Relaxed point defects in GeSi3C4 (P-43m)

Each is one defect in a periodic cell, named by the atoms that it adds and removes. Nearby atoms may have rearranged, and its site needn't be the most stable one. Unless it was free, the lattice is the bulk crystal's, which may come from another functional.

One C vacancy (C35Ge9Si27, charge -4), loosely relaxed in r2SCAN+rVV10:
71
Lattice="0 -4.4033 -8.8066 -8.8066 0 4.4033 -4.4033 8.8066 0" pbc="T T T"
C -3.276 1.143 -7.672
C -5.557 3.254 -7.673
Si -4.415 -2.215 -6.593
Si -6.621 -0.013 -6.588
Si -2.2 -0.017 -6.615
Si -4.408 2.225 -6.605
Si -6.591 4.397 -6.608
C -5.532 -3.267 -5.553
C -7.666 -1.133 -5.545
C -3.28 -1.135 -5.538
C -5.538 1.128 -5.535
C -7.674 3.263 -5.533
C -3.266 3.256 -5.542
C -5.56 5.54 -5.542
Si -2.201 -2.217 -4.42
Ge -8.804 -0.038 -4.401
Ge -4.414 -0.01 -4.393
Si -11.011 2.222 -4.407
Si -6.612 2.188 -4.405
Si -2.218 2.211 -4.421
Ge -8.84 4.399 -4.401
Ge -4.405 4.403 -4.447
Ge -8.643 -4.226 -4.224
Si -6.74 -2.355 -4.202
C -9.961 -1.136 -3.265
C -5.515 -1.123 -3.25
C -1.141 -1.14 -3.27
C -7.668 1.115 -3.265
C -3.266 1.128 -3.27
C -9.938 3.241 -3.267
C -5.543 3.264 -3.269
C -7.687 5.534 -3.262
Si -11.142 4.592 -2.354
Si -8.625 -2.342 -2.346
Si -4.417 -2.199 -2.19
Si -6.603 -0.026 -2.197
Si -2.183 0.009 -2.182
Si -8.825 2.197 -2.215
Si -4.399 2.2 -2.207
Si -6.615 4.4 -2.206
Si -4.397 6.62 -2.19
C -1.147 1.135 -1.15
C -7.67 -1.118 -1.115
C -3.258 -1.133 -1.133
C -9.946 1.125 -1.133
C -5.537 1.143 -1.129
C -7.681 3.259 -1.135
C -3.275 3.272 -1.139
C -9.925 5.547 -1.12
C -5.545 5.535 -1.138
Ge -8.801 -0.007 -0.004
Ge -4.398 -0.003 0.004
Si -6.611 2.199 0.008
Si -2.179 2.198 -0.007
Ge -8.82 4.409 -0.007
Ge -4.401 4.41 0.003
Si -11.009 6.601 -0.021
Si -6.59 6.625 0.012
C -7.677 1.138 1.146
C -3.266 1.136 1.124
C -9.944 3.264 1.128
C -5.536 3.27 1.134
C -12.088 5.531 1.12
C -7.668 5.53 1.127
C -9.942 7.668 1.138
Si -6.606 0.001 2.231
Si -8.805 2.204 2.228
Si -11.01 4.404 2.19
Si -8.803 6.598 2.201
C -9.944 5.531 3.263
C -12.083 7.661 3.258

One C vacancy (C35Ge9Si27, charge -2), relaxed in r2SCAN+rVV10:
71
Lattice="0 -4.4033 -8.8066 -8.8066 0 4.4033 -4.4033 8.8066 0" pbc="T T T"
C -3.272 1.135 -7.674
C -5.501 3.3 -7.684
Si -4.41 -2.206 -6.598
Si -2.199 -0.01 -6.603
Si -4.417 2.201 -6.603
Si -6.577 4.411 -6.611
C -7.701 -1.067 -5.604
C -5.548 -3.262 -5.546
C -3.279 -1.135 -5.534
C -5.549 1.125 -5.538
C -3.307 3.194 -5.475
C -7.672 3.277 -5.534
C -5.537 5.548 -5.535
Si -6.799 -2.226 -4.427
Si -2.2 -2.204 -4.407
Ge -8.814 -0.008 -4.403
Ge -4.428 -0.027 -4.391
Si -11.002 2.199 -4.419
Si -6.613 2.197 -4.401
Si -2.219 2.178 -4.385
Ge -8.835 4.407 -4.398
Ge -4.421 4.393 -4.411
Ge -12.878 4.495 -4.3
C -5.582 -1.166 -3.277
C -9.931 -1.14 -3.252
C -1.134 -1.139 -3.261
C -7.68 1.128 -3.264
C -9.96 3.261 -3.263
C -5.545 3.26 -3.254
C -7.685 5.534 -3.266
C -3.264 1.1 -3.233
Si -8.646 -2.224 -2.21
Si -4.438 -2.214 -2.212
Si -6.611 -0.005 -2.194
Si -2.17 -0.007 -2.158
Si -8.827 2.206 -2.201
Si -4.395 2.195 -2.192
Si -11.223 4.381 -2.23
Si -6.614 4.403 -2.197
Si -4.393 6.601 -2.206
C -9.996 5.523 -1.175
C -7.662 -1.078 -1.076
C -3.275 -1.142 -1.143
C -9.949 1.131 -1.125
C -5.537 1.14 -1.13
C -1.086 1.121 -1.095
C -7.686 3.269 -1.133
C -3.256 3.264 -1.129
C -5.534 5.537 -1.14
Ge -8.81 0.015 0.022
Ge -4.393 0 -0.002
Si -6.613 2.204 0.007
Si -2.163 2.19 0.011
Ge -8.839 4.413 -0.029
Ge -4.394 4.404 -0.002
Si -11.013 6.604 -0.01
Si -6.575 6.642 -0.007
C -3.265 1.135 1.131
C -9.949 3.261 1.124
C -5.537 3.273 1.13
C -12.08 5.521 1.118
C -7.667 5.566 1.097
C -9.928 7.666 1.123
C -7.674 1.147 1.151
Si -6.596 -0.01 2.2
Si -8.815 2.21 2.212
Si -11.006 4.399 2.193
Si -6.618 4.422 2.178
Si -8.795 6.608 2.194
C -12.048 7.623 3.218
C -9.934 5.533 3.258

One C vacancy (C35Ge9Si27, charge -3, atomic moments summing to 0.4 μB), relaxed in r2SCAN+rVV10:
71
Lattice="0 -4.4033 -8.8066 -8.8066 0 4.4033 -4.4033 8.8066 0" pbc="T T T"
C -3.281 1.145 -7.674
C -5.563 3.247 -7.677
Si -4.43 -2.218 -6.582
Si -6.62 -0.028 -6.575
Si -2.214 -0.005 -6.612
Si -4.409 2.222 -6.61
Si -6.59 4.4 -6.616
C -3.255 3.287 -5.575
C -5.53 5.554 -5.572
C -5.558 -3.273 -5.523
C -7.67 -1.16 -5.511
C -3.284 -1.136 -5.537
C -5.535 1.127 -5.535
C -7.664 3.266 -5.54
Ge -4.395 4.412 -4.454
Si -2.195 -2.209 -4.427
Ge -8.806 -0.024 -4.407
Ge -4.418 -0.014 -4.39
Si -11.009 2.211 -4.411
Si -6.605 2.192 -4.407
Ge -8.826 4.396 -4.41
Ge -8.701 -4.304 -4.27
Si -6.741 -2.365 -4.118
C -9.977 -1.112 -3.272
C -1.142 -1.141 -3.27
C -7.664 1.118 -3.267
C -3.272 1.133 -3.282
C -9.916 3.227 -3.278
C -5.536 3.271 -3.281
C -7.679 5.533 -3.273
C -5.516 -1.122 -3.233
Si -8.674 -2.226 -2.354
Si -11.036 4.548 -2.381
Si -4.408 -2.197 -2.19
Si -6.597 -0.013 -2.192
Si -2.194 0.005 -2.19
Si -8.812 2.188 -2.212
Si -4.4 2.205 -2.211
Si -6.611 4.4 -2.21
Si -4.402 6.611 -2.195
C -7.672 -1.112 -1.112
C -3.26 -1.135 -1.13
C -9.945 1.126 -1.134
C -5.536 1.149 -1.128
C -1.154 1.129 -1.142
C -7.678 3.261 -1.135
C -3.276 3.273 -1.139
C -9.919 5.545 -1.116
C -5.544 5.529 -1.139
Ge -8.804 -0.004 0.006
Ge -4.401 0 0.004
Si -11.018 2.218 -0.024
Si -6.611 2.201 0.012
Si -2.193 2.201 -0.004
Ge -8.816 4.403 0.003
Ge -4.406 4.404 0.007
Si -11.007 6.603 -0.014
Si -6.597 6.611 0.009
C -7.681 1.139 1.148
C -3.274 1.137 1.134
C -9.944 3.261 1.132
C -5.541 3.266 1.141
C -12.088 5.53 1.119
C -7.669 5.521 1.136
C -9.942 7.671 1.138
Si -6.61 0 2.23
Si -8.806 2.2 2.234
Si -11.01 4.404 2.19
Si -8.802 6.601 2.198
C -9.942 5.535 3.259
C -12.088 7.652 3.256

One C vacancy (C35Ge9Si27, charge -1, atomic moments summing to 0.5 μB), loosely relaxed in r2SCAN+rVV10:
71
Lattice="0 -4.4033 -8.8066 -8.8066 0 4.4033 -4.4033 8.8066 0" pbc="T T T"
C -3.27 1.138 -7.671
C -5.462 3.345 -7.68
Si -4.383 -2.203 -6.626
Si -2.204 0.002 -6.597
Si -4.408 2.211 -6.6
Si -6.586 4.408 -6.606
C -5.496 -3.283 -5.6
C -7.691 -1.072 -5.617
C -3.276 -1.137 -5.531
C -5.545 1.131 -5.54
C -3.3 3.204 -5.465
C -7.672 3.268 -5.537
C -5.578 5.531 -5.485
Si -6.711 -2.268 -4.561
Si -2.219 -2.199 -4.376
Ge -8.808 -0.012 -4.408
Ge -4.442 -0.037 -4.398
Si -11.002 2.204 -4.41
Si -6.612 2.196 -4.4
Si -2.217 2.173 -4.378
Ge -8.821 4.401 -4.403
Ge -4.422 4.392 -4.381
Ge -8.482 -4.171 -4.296
C -5.621 -1.211 -3.293
C -9.944 -1.137 -3.258
C -1.135 -1.133 -3.252
C -7.681 1.122 -3.269
C -9.946 3.256 -3.264
C -7.696 5.531 -3.255
C -3.275 1.092 -3.232
C -5.55 3.257 -3.247
Si -8.812 -2.242 -2.151
Si -6.63 -0.029 -2.208
Si -2.176 -0.003 -2.159
Si -8.815 2.2 -2.196
Si -4.406 2.186 -2.19
Si -11.132 4.349 -2.18
Si -6.612 4.408 -2.19
Si -8.849 6.583 -2.208
Si -4.392 6.628 -2.178
C -9.99 5.522 -1.152
C -7.685 -1.132 -1.11
C -3.28 -1.141 -1.145
C -9.945 1.13 -1.124
C -5.548 1.114 -1.14
C -1.088 1.142 -1.107
C -7.68 3.269 -1.13
C -3.267 3.265 -1.133
C -5.531 5.549 -1.134
Ge -8.813 0 0.013
Ge -4.397 -0.006 -0.005
Si -6.608 2.196 -0.002
Si -2.176 2.195 -0.003
Ge -8.824 4.414 -0.019
Ge -4.395 4.41 -0.004
Si -11.019 6.595 -0.001
Si -6.563 6.66 -0.006
C -7.672 1.135 1.136
C -3.255 1.131 1.117
C -9.951 3.269 1.123
C -5.531 3.27 1.121
C -12.086 5.537 1.142
C -7.654 5.58 1.098
C -9.933 7.656 1.115
Si -6.588 -0.016 2.183
Si -8.817 2.213 2.189
Si -11.01 4.4 2.2
Si -6.603 4.429 2.169
Si -8.798 6.605 2.194
C -9.936 5.53 3.262
C -12.044 7.681 3.271

One Si vacancy (C36Ge9Si26, charge -4), relaxed in r2SCAN+rVV10:
71
Lattice="0 -4.4033 -8.8066 -8.8066 0 4.4033 -4.4033 8.8066 0" pbc="T T T"
C -3.299 1.166 -7.662
C -5.551 3.283 -7.669
Si -4.379 -2.205 -6.612
Si -6.608 -0.005 -6.592
Si -2.183 -0.029 -6.639
Si -4.414 2.228 -6.606
Si -6.591 4.44 -6.569
C -5.509 -3.259 -5.564
C -7.67 -1.13 -5.525
C -3.276 -1.127 -5.537
C -5.54 1.138 -5.532
C -7.687 3.238 -5.539
C -3.273 3.275 -5.536
C -5.658 5.461 -5.46
Ge -4.442 4.453 -4.455
Ge -8.776 -4.358 -4.36
Si -6.62 -2.239 -4.37
Si -2.184 -2.235 -4.435
Ge -8.841 -0.045 -4.351
Ge -4.403 -0.012 -4.4
Si -11.008 2.201 -4.406
Si -6.616 2.198 -4.392
Ge -8.806 4.396 -4.402
C -7.551 -3.36 -3.357
C -10.063 -1.05 -3.35
C -5.531 -1.133 -3.264
C -1.141 -1.136 -3.272
C -7.662 1.115 -3.26
C -3.268 1.134 -3.273
C -9.917 3.233 -3.257
C -5.534 3.257 -3.266
C -7.701 5.544 -3.239
Si -6.625 -0.035 -2.162
Si -2.188 0.003 -2.2
Si -8.799 2.171 -2.204
Si -4.406 2.214 -2.207
Si -11.028 4.429 -2.236
Si -6.608 4.4 -2.212
Si -8.825 6.602 -2.19
Si -4.399 6.607 -2.22
C -3.285 3.269 -1.167
C -3.272 -1.128 -1.13
C -9.943 1.129 -1.133
C -1.134 1.141 -1.132
C -5.512 1.157 -1.141
C -7.67 3.261 -1.13
C -9.944 5.535 -1.122
C -5.542 5.541 -1.14
C -7.558 -1.048 -1.045
Ge -8.777 -0.045 -0.042
Ge -4.409 0.01 0.013
Si -11.008 2.202 -0.013
Si -6.598 2.192 0.004
Si -2.179 2.24 0.028
Ge -8.811 4.406 -0.006
Ge -4.389 4.409 -0.004
Si -11.036 6.64 -0.026
Si -6.599 6.618 0.006
C -7.683 1.15 1.149
C -3.269 1.137 1.122
C -9.94 3.269 1.136
C -5.531 3.274 1.135
C -12.082 5.536 1.121
C -7.669 5.532 1.132
C -9.916 7.661 1.156
Si -6.598 -0.001 2.202
Si -8.799 2.204 2.218
Si -11.018 4.414 2.197
Si -8.809 6.601 2.216
C -9.935 5.538 3.256
C -12.088 7.659 3.252

One Si vacancy (C36Ge9Si26, charge -3, atomic moments summing to 0.6 μB), loosely relaxed in r2SCAN+rVV10:
71
Lattice="0 -4.4033 -8.8066 -8.8066 0 4.4033 -4.4033 8.8066 0" pbc="T T T"
C -3.289 1.156 -7.671
C -5.545 3.279 -7.678
Si -4.394 -2.205 -6.613
Si -6.604 -0.002 -6.591
Si -2.205 -0.006 -6.599
Si -4.409 2.225 -6.609
Si -6.613 4.419 -6.604
C -5.513 -3.259 -5.559
C -7.662 -1.133 -5.522
C -3.29 -1.124 -5.535
C -5.533 1.141 -5.535
C -7.679 3.245 -5.528
C -3.266 3.275 -5.543
C -5.692 5.465 -5.467
Ge -4.417 4.457 -4.465
Ge -8.767 -4.366 -4.369
Si -6.618 -2.24 -4.365
Si -2.21 -2.206 -4.419
Ge -4.409 -0.004 -4.391
Si -11.006 2.21 -4.404
Si -6.608 2.196 -4.393
Ge -8.818 4.395 -4.4
Ge -8.804 -0.042 -4.349
C -10.094 -1.044 -3.355
C -7.571 -3.349 -3.349
C -5.531 -1.133 -3.263
C -1.14 -1.135 -3.275
C -7.652 1.117 -3.251
C -3.264 1.138 -3.272
C -9.916 3.234 -3.25
C -5.532 3.272 -3.276
C -7.698 5.537 -3.25
Si -6.618 -0.04 -2.154
Si -2.19 0.001 -2.201
Si -8.793 2.175 -2.198
Si -4.397 2.221 -2.21
Si -11.026 4.435 -2.24
Si -6.611 4.401 -2.21
Si -8.826 6.6 -2.193
Si -4.399 6.606 -2.222
C -3.274 3.283 -1.158
C -7.569 -1.058 -1.051
C -3.273 -1.131 -1.135
C -9.935 1.129 -1.126
C -1.13 1.134 -1.134
C -5.507 1.166 -1.145
C -7.665 3.261 -1.127
C -9.94 5.532 -1.124
C -5.543 5.541 -1.145
Ge -8.766 -0.041 -0.032
Ge -4.419 -0.002 0.005
Si -11.004 2.206 -0.009
Si -6.598 2.189 0.006
Si -2.2 2.203 0.005
Ge -8.807 4.407 -0.006
Ge -4.401 4.413 -0.005
Si -11.03 6.64 -0.029
Si -6.603 6.615 0
C -3.283 1.133 1.116
C -9.933 3.267 1.136
C -5.533 3.276 1.134
C -12.078 5.537 1.117
C -7.666 5.532 1.135
C -7.678 1.149 1.155
C -9.915 7.653 1.165
Si -6.597 -0.003 2.205
Si -8.795 2.204 2.219
Si -11.009 4.414 2.19
Si -8.802 6.595 2.222
C -12.086 7.652 3.248
C -9.936 5.527 3.272

One Ge vacancy (C36Ge8Si27, charge -4), relaxed in r2SCAN+rVV10:
71
Lattice="0 -4.4033 -8.8066 -8.8066 0 4.4033 -4.4033 8.8066 0" pbc="T T T"
C -3.274 1.132 -7.673
C -5.589 3.22 -7.625
Si -4.44 2.247 -6.659
Si -6.558 4.368 -6.654
Si -4.404 -2.22 -6.603
Si -6.614 -0.003 -6.596
Si -2.204 -0.004 -6.62
C -3.27 3.262 -5.551
C -5.542 -3.27 -5.538
C -7.666 -1.149 -5.534
C -3.269 -1.14 -5.539
C -5.531 1.122 -5.535
C -7.687 3.276 -5.524
C -5.543 5.538 -5.543
Si -6.655 -2.255 -4.367
Si -2.188 -2.204 -4.405
Ge -8.806 -0.025 -4.407
Ge -4.406 0.001 -4.402
Si -11.058 2.244 -4.439
Si -6.607 2.197 -4.416
Si -2.211 2.208 -4.405
Ge -8.825 4.398 -4.4
Ge -4.399 4.4 -4.427
C -9.944 -1.142 -3.265
C -5.524 -1.133 -3.274
C -1.137 -1.137 -3.266
C -7.676 1.126 -3.268
C -3.277 1.126 -3.286
C -9.953 3.263 -3.262
C -5.541 3.266 -3.274
C -7.675 5.535 -3.27
C -7.633 -3.224 -3.222
Si -8.777 -2.253 -2.251
Si -11.063 4.436 -2.25
Si -4.402 -2.194 -2.194
Si -6.602 -0.014 -2.2
Si -2.152 0.033 -2.154
Si -8.819 2.205 -2.209
Si -4.392 2.201 -2.205
Si -6.6 4.411 -2.197
Si -4.37 6.651 -2.157
C -1.188 1.182 -1.181
C -7.685 -1.121 -1.122
C -3.261 -1.135 -1.142
C -9.944 1.133 -1.136
C -5.534 1.136 -1.135
C -7.672 3.265 -1.137
C -3.285 3.279 -1.124
C -9.928 5.531 -1.135
C -5.546 5.545 -1.138
Ge -8.806 0.001 0.018
Ge -4.383 -0.007 -0.002
Si -6.611 2.193 0.011
Si -2.157 2.15 -0.032
Ge -8.813 4.405 0.005
Ge -4.41 4.418 -0.004
Si -11.005 6.603 -0.003
Si -6.559 6.654 0.034
C -7.673 1.137 1.143
C -3.27 1.134 1.135
C -9.934 3.266 1.124
C -5.539 3.265 1.138
C -12.089 5.521 1.117
C -7.679 5.518 1.127
C -9.926 7.678 1.124
Si -6.651 -0.039 2.25
Si -11.01 4.399 2.198
Si -8.806 6.598 2.201
Si -8.843 2.15 2.254
C -12.026 7.618 3.217
C -9.93 5.52 3.278

One Ge vacancy (C36Ge8Si27, charge -3, atomic moments summing to 0.5 μB), loosely relaxed in r2SCAN+rVV10:
71
Lattice="0 -4.4033 -8.8066 -8.8066 0 4.4033 -4.4033 8.8066 0" pbc="T T T"
C -3.276 1.128 -7.663
C -5.574 3.214 -7.64
Si -6.553 4.363 -6.664
Si -4.396 -2.212 -6.611
Si -6.617 0 -6.597
Si -2.2 -0.011 -6.613
Si -4.445 2.245 -6.649
C -5.533 -3.261 -5.537
C -7.672 -1.143 -5.537
C -3.271 -1.138 -5.539
C -5.536 1.122 -5.533
C -7.683 3.275 -5.53
C -3.273 3.265 -5.541
C -5.54 5.532 -5.548
Si -6.648 -2.244 -4.374
Si -2.196 -2.208 -4.413
Ge -8.808 -0.02 -4.403
Ge -4.41 0.001 -4.403
Si -11.029 2.217 -4.383
Si -6.608 2.197 -4.415
Si -2.213 2.207 -4.4
Ge -8.816 4.398 -4.403
Ge -4.405 4.402 -4.419
C -9.943 -1.146 -3.269
C -5.527 -1.133 -3.272
C -1.145 -1.135 -3.271
C -7.677 1.128 -3.267
C -3.283 1.124 -3.286
C -9.943 3.267 -3.253
C -5.543 3.267 -3.27
C -7.678 5.536 -3.272
C -7.618 -3.24 -3.237
Si -8.782 -2.26 -2.258
Si -4.404 -2.193 -2.192
Si -6.603 -0.013 -2.201
Si -2.162 0.036 -2.156
Si -8.812 2.201 -2.199
Si -4.393 2.201 -2.206
Si -11.053 4.429 -2.236
Si -6.607 4.408 -2.198
Si -4.424 6.627 -2.18
C -1.171 1.167 -1.187
C -7.683 -1.131 -1.131
C -3.267 -1.133 -1.136
C -9.944 1.131 -1.132
C -5.538 1.138 -1.135
C -7.676 3.27 -1.133
C -3.28 3.276 -1.123
C -9.931 5.536 -1.129
C -5.553 5.541 -1.132
Ge -8.806 -0.004 0.008
Ge -4.389 -0.001 -0.002
Si -2.149 2.142 -0.038
Si -6.609 2.202 0.006
Ge -8.817 4.408 0.007
Ge -4.406 4.412 -0.003
Si -11.008 6.605 -0.004
Si -6.567 6.653 0.039
C -7.679 1.141 1.134
C -3.266 1.131 1.13
C -9.939 3.272 1.125
C -5.539 3.269 1.137
C -12.087 5.536 1.133
C -7.687 5.522 1.128
C -9.94 7.677 1.134
Si -6.622 0.017 2.223
Si -8.847 2.159 2.249
Si -11.012 4.396 2.202
Si -8.804 6.6 2.204
C -11.993 7.595 3.195
C -9.942 5.533 3.277

One interstitial C atom (C37Ge9Si27, charge +2), loosely relaxed in r2SCAN+rVV10:
73
Lattice="0 -4.4033 -8.8066 -8.8066 0 4.4033 -4.4033 8.8066 0" pbc="T T T"
C -3.29 1.16 -7.677
C -5.575 3.247 -7.651
Si -4.351 -2.186 -6.65
Si -2.238 0.06 -6.595
Si -4.403 2.208 -6.607
Si -6.634 4.405 -6.594
C -5.456 -3.284 -5.608
C -7.653 -1.135 -5.534
C -3.266 -1.118 -5.532
C -5.532 1.146 -5.541
C -7.674 3.256 -5.541
C -3.261 3.277 -5.536
C -5.616 5.531 -5.466
Si -6.385 -2.085 -4.573
Ge -8.798 0.007 -4.399
Ge -4.385 0.037 -4.413
Si -10.998 2.185 -4.397
Si -6.599 2.202 -4.405
Ge -8.778 4.389 -4.408
Ge -4.405 4.412 -4.391
Si -2.249 -2.191 -4.349
C -7.059 -3.369 -3.371
C -10.011 -1.062 -3.277
C -5.507 -1.122 -3.263
C -1.141 -1.127 -3.253
C -7.649 1.11 -3.276
C -3.277 1.148 -3.268
C -9.866 3.196 -3.278
C -5.538 3.268 -3.274
C -8.313 -3.21 -3.201
C -7.695 5.528 -3.246
Si -6.606 -0.007 -2.204
Si -2.231 0.004 -2.217
Si -8.751 2.157 -2.191
Si -4.416 2.207 -2.198
Si -6.601 4.398 -2.199
Si -8.794 6.601 -2.187
Si -4.407 6.593 -2.209
Si -10.794 4.232 -2.079
Si -9.067 -2.034 -2.031
C -1.158 1.165 -1.167
C -7.699 -1.141 -1.134
C -3.272 -1.132 -1.13
C -9.935 1.146 -1.124
C -5.539 1.123 -1.135
C -7.658 3.261 -1.128
C -3.281 3.278 -1.14
C -9.918 5.536 -1.106
C -5.541 5.543 -1.135
Ge -4.587 8.671 -0.139
Ge -8.813 0.019 0.029
Ge -4.405 -0.001 -0.001
Si -10.998 2.2 0.023
Si -6.587 2.2 0.001
Si -2.223 2.224 -0.012
Ge -8.776 4.381 0.03
Ge -4.405 4.414 -0.006
Si -11.023 6.594 0.008
Si -6.632 6.581 -0.005
C -7.662 1.138 1.137
C -3.248 1.131 1.11
C -9.934 3.269 1.148
C -5.524 3.274 1.132
C -12.079 5.535 1.138
C -7.677 5.534 1.142
C -9.944 7.664 1.125
Si -6.588 0.005 2.181
Si -8.787 2.204 2.194
Si -11.009 4.402 2.207
Si -6.588 4.42 2.188
Si -8.815 6.601 2.202
C -9.939 5.531 3.268
C -12.059 7.683 3.275

One interstitial C atom (C37Ge9Si27, charge +4), loosely relaxed in r2SCAN+rVV10:
73
Lattice="0 -4.4033 -8.8066 -8.8066 0 4.4033 -4.4033 8.8066 0" pbc="T T T"
C -3.264 1.114 -7.686
C -5.502 3.271 -7.652
Si -4.38 -2.216 -6.65
Si -2.196 0.002 -6.615
Si -4.396 2.159 -6.615
Si -6.603 4.404 -6.608
C -5.507 -3.298 -5.593
C -7.698 -1.103 -5.593
C -3.266 -1.168 -5.54
C -5.552 1.098 -5.536
C -3.301 3.213 -5.512
C -7.665 3.261 -5.546
C -5.518 5.524 -5.549
Si -6.606 -2.193 -4.648
Ge -4.338 0.021 -4.472
Si -2.169 -2.21 -4.413
Ge -8.812 0.002 -4.413
Si -10.996 2.157 -4.427
Si -6.603 2.198 -4.406
Si -2.207 2.166 -4.409
Ge -8.796 4.39 -4.417
Ge -4.407 4.395 -4.399
C -9.932 -1.142 -3.279
C -1.131 -1.141 -3.261
C -7.662 1.112 -3.287
C -3.282 1.09 -3.25
C -9.912 3.213 -3.301
C -5.521 3.246 -3.282
C -7.622 5.504 -3.298
C -7.465 -3.162 -3.163
C -5.643 -1.353 -3.164
C -6.266 -2.557 -2.551
Si -2.171 -0.007 -2.197
Si -8.797 2.165 -2.21
Si -4.401 2.195 -2.202
Si -11.012 4.156 -2.195
Si -6.562 4.379 -2.215
Si -8.568 6.608 -2.198
Si -4.409 6.593 -2.207
Si -8.865 -2.131 -2.134
Si -6.673 0.053 -2.135
C -10.05 5.637 -1.347
C -7.672 3.264 -1.17
C -7.722 -1.085 -1.085
C -3.217 -1.111 -1.104
C -9.949 1.131 -1.141
C -5.53 1.123 -1.144
C -1.097 1.155 -1.13
C -3.257 3.252 -1.149
C -5.521 5.525 -1.141
Ge -4.428 8.738 -0.067
Ge -8.843 0.034 0.034
Ge -4.396 0.003 0.001
Si -6.598 2.195 0.002
Si -2.197 2.201 -0.005
Ge -8.744 4.337 0.019
Ge -4.388 4.385 -0.018
Si -6.565 6.595 -0.007
Si -11.079 6.668 0.055
C -7.672 1.138 1.13
C -3.252 1.121 1.114
C -9.959 3.273 1.099
C -5.526 3.259 1.115
C -12.071 5.524 1.126
C -7.685 5.553 1.093
C -9.927 7.659 1.112
Si -6.598 -0.011 2.166
Si -8.801 2.205 2.17
Si -11.009 4.397 2.2
Si -6.598 4.395 2.156
Si -8.809 6.603 2.199
C -9.931 5.519 3.248
C -12.044 7.671 3.266

One interstitial C atom (C37Ge9Si27, charge -2), loosely relaxed in r2SCAN+rVV10:
73
Lattice="0 -4.4033 -8.8066 -8.8066 0 4.4033 -4.4033 8.8066 0" pbc="T T T"
C -3.278 1.142 -7.658
C -5.463 3.331 -7.661
Si -4.33 -2.198 -6.68
Si -2.223 0.016 -6.582
Si -6.591 0.053 -6.62
Si -4.396 2.223 -6.58
Si -6.583 4.413 -6.593
C -5.381 -3.371 -5.813
C -7.72 -1.038 -5.67
C -3.296 -1.133 -5.514
C -5.542 1.136 -5.504
C -3.276 3.237 -5.482
C -7.677 3.287 -5.511
C -5.588 5.546 -5.464
Si -6.82 -2.532 -5.071
Ge -8.617 -4.224 -4.433
Si -2.241 -2.195 -4.354
Ge -8.772 -0.014 -4.385
Si -11.004 2.199 -4.392
Si -6.619 2.211 -4.381
Si -2.242 2.176 -4.369
Ge -4.412 4.403 -4.382
Ge -8.861 4.47 -4.389
Ge -4.503 -0.079 -4.342
C -6.361 -2.441 -3.409
C -9.965 3.285 -3.253
C -9.941 -1.121 -3.238
C -1.155 -1.124 -3.236
C -7.686 1.142 -3.232
C -3.319 1.086 -3.241
C -5.549 3.272 -3.236
C -7.706 5.551 -3.231
C -5.615 -1.157 -3.029
C -7.643 -3.182 -2.904
Si -2.218 -0.006 -2.155
Si -8.829 2.217 -2.184
Si -4.409 2.198 -2.174
Si -6.623 4.418 -2.179
Si -4.409 6.609 -2.181
Si -8.867 -2.161 -2.069
Si -6.64 0.045 -2.099
Si -10.977 4.407 -2.099
Si -8.835 6.567 -2.116
C -3.243 -1.142 -1.094
C -9.968 1.145 -1.115
C -1.148 1.149 -1.139
C -5.528 1.161 -1.078
C -7.682 3.276 -1.11
C -3.263 3.28 -1.123
C -5.543 5.552 -1.12
C -7.706 -1.096 -1.048
C -9.915 5.498 -1.017
Ge -8.842 0.025 0.036
Ge -4.381 -0.007 0.019
Si -6.6 2.219 0.021
Si -2.171 2.205 -0.007
Ge -4.398 4.425 -0.003
Si -11.012 6.582 0.02
Si -6.554 6.664 0.028
Ge -8.786 4.4 0.071
C -7.682 1.14 1.118
C -3.206 1.137 1.097
C -9.966 3.247 1.145
C -5.523 3.3 1.133
C -7.637 5.58 1.138
C -9.932 7.632 1.111
C -12.092 5.536 1.156
Si -6.609 -0.048 2.148
Si -8.826 2.187 2.197
Si -11.003 4.407 2.216
Si -8.79 6.612 2.219
C -9.922 5.53 3.291
C -12.053 7.633 3.268

One interstitial C atom (C37Ge9Si27, charge -4), loosely relaxed in r2SCAN+rVV10:
73
Lattice="0 -4.4033 -8.8066 -8.8066 0 4.4033 -4.4033 8.8066 0" pbc="T T T"
C -3.267 1.204 -7.7
C -5.539 3.269 -7.684
Si -4.296 -2.125 -6.674
Si -6.595 -0.027 -6.601
Si -2.202 0.098 -6.613
Si -4.404 2.208 -6.634
Si -6.599 4.409 -6.619
C -5.332 -3.146 -5.661
C -3.24 -1.067 -5.565
C -7.653 3.251 -5.557
C -3.26 3.256 -5.607
C -7.659 -1.158 -5.523
C -5.535 1.124 -5.548
C -5.615 5.552 -5.499
Ge -4.409 4.371 -4.484
Ge -8.766 -4.397 -4.414
Si -6.617 -2.412 -4.379
Si -2.27 -2.195 -4.407
Ge -8.798 0.01 -4.409
Ge -4.424 -0.026 -4.402
Si -6.604 2.177 -4.415
Si -11.013 2.414 -4.432
C -11.141 4.373 -4.381
Ge -8.816 4.392 -4.409
C -5.531 -1.192 -3.26
C -1.216 -1.145 -3.311
C -9.998 -1.047 -3.262
C -7.612 1.074 -3.257
C -3.28 1.138 -3.279
C -5.542 3.25 -3.289
C -7.68 5.528 -3.248
C -7.899 -3.057 -3.079
C -9.72 3.129 -3.142
Si -11.016 4.421 -2.415
Si -4.54 6.495 -2.328
Si -6.585 -0.056 -2.192
Si -2.204 0.001 -2.198
Si -4.403 2.201 -2.205
Si -6.631 4.361 -2.206
Si -8.809 6.584 -2.194
Si -8.94 -2.075 -2.091
Si -8.694 2.115 -2.125
C -1.121 1.151 -1.159
C -3.266 3.282 -1.152
C -9.957 5.539 -1.161
C -5.597 5.484 -1.166
C -7.703 -1.084 -1.062
C -3.266 -1.132 -1.123
C -9.905 1.133 -1.086
C -5.521 1.119 -1.124
C -7.621 3.224 -1.081
Ge -4.4 -0.009 0.037
Si -11.006 2.221 -0.025
Si -2.164 2.223 -0.021
Ge -8.812 4.398 -0.033
Ge -4.377 4.458 -0.028
Si -11.025 6.6 0.001
Si -6.597 6.595 -0.01
Ge -8.795 0.024 0.097
Si -6.561 2.185 0.053
C -3.212 1.152 1.087
C -9.943 3.278 1.128
C -5.484 3.302 1.111
C -12.117 5.479 1.063
C -7.67 5.518 1.124
C -7.64 1.149 1.207
C -9.948 7.661 1.168
Si -8.786 2.216 2.211
Si -11.012 4.435 2.188
Si -8.804 6.6 2.201
Si -6.609 -0.025 2.413
C -12.288 7.473 3.042
C -9.945 5.57 3.264
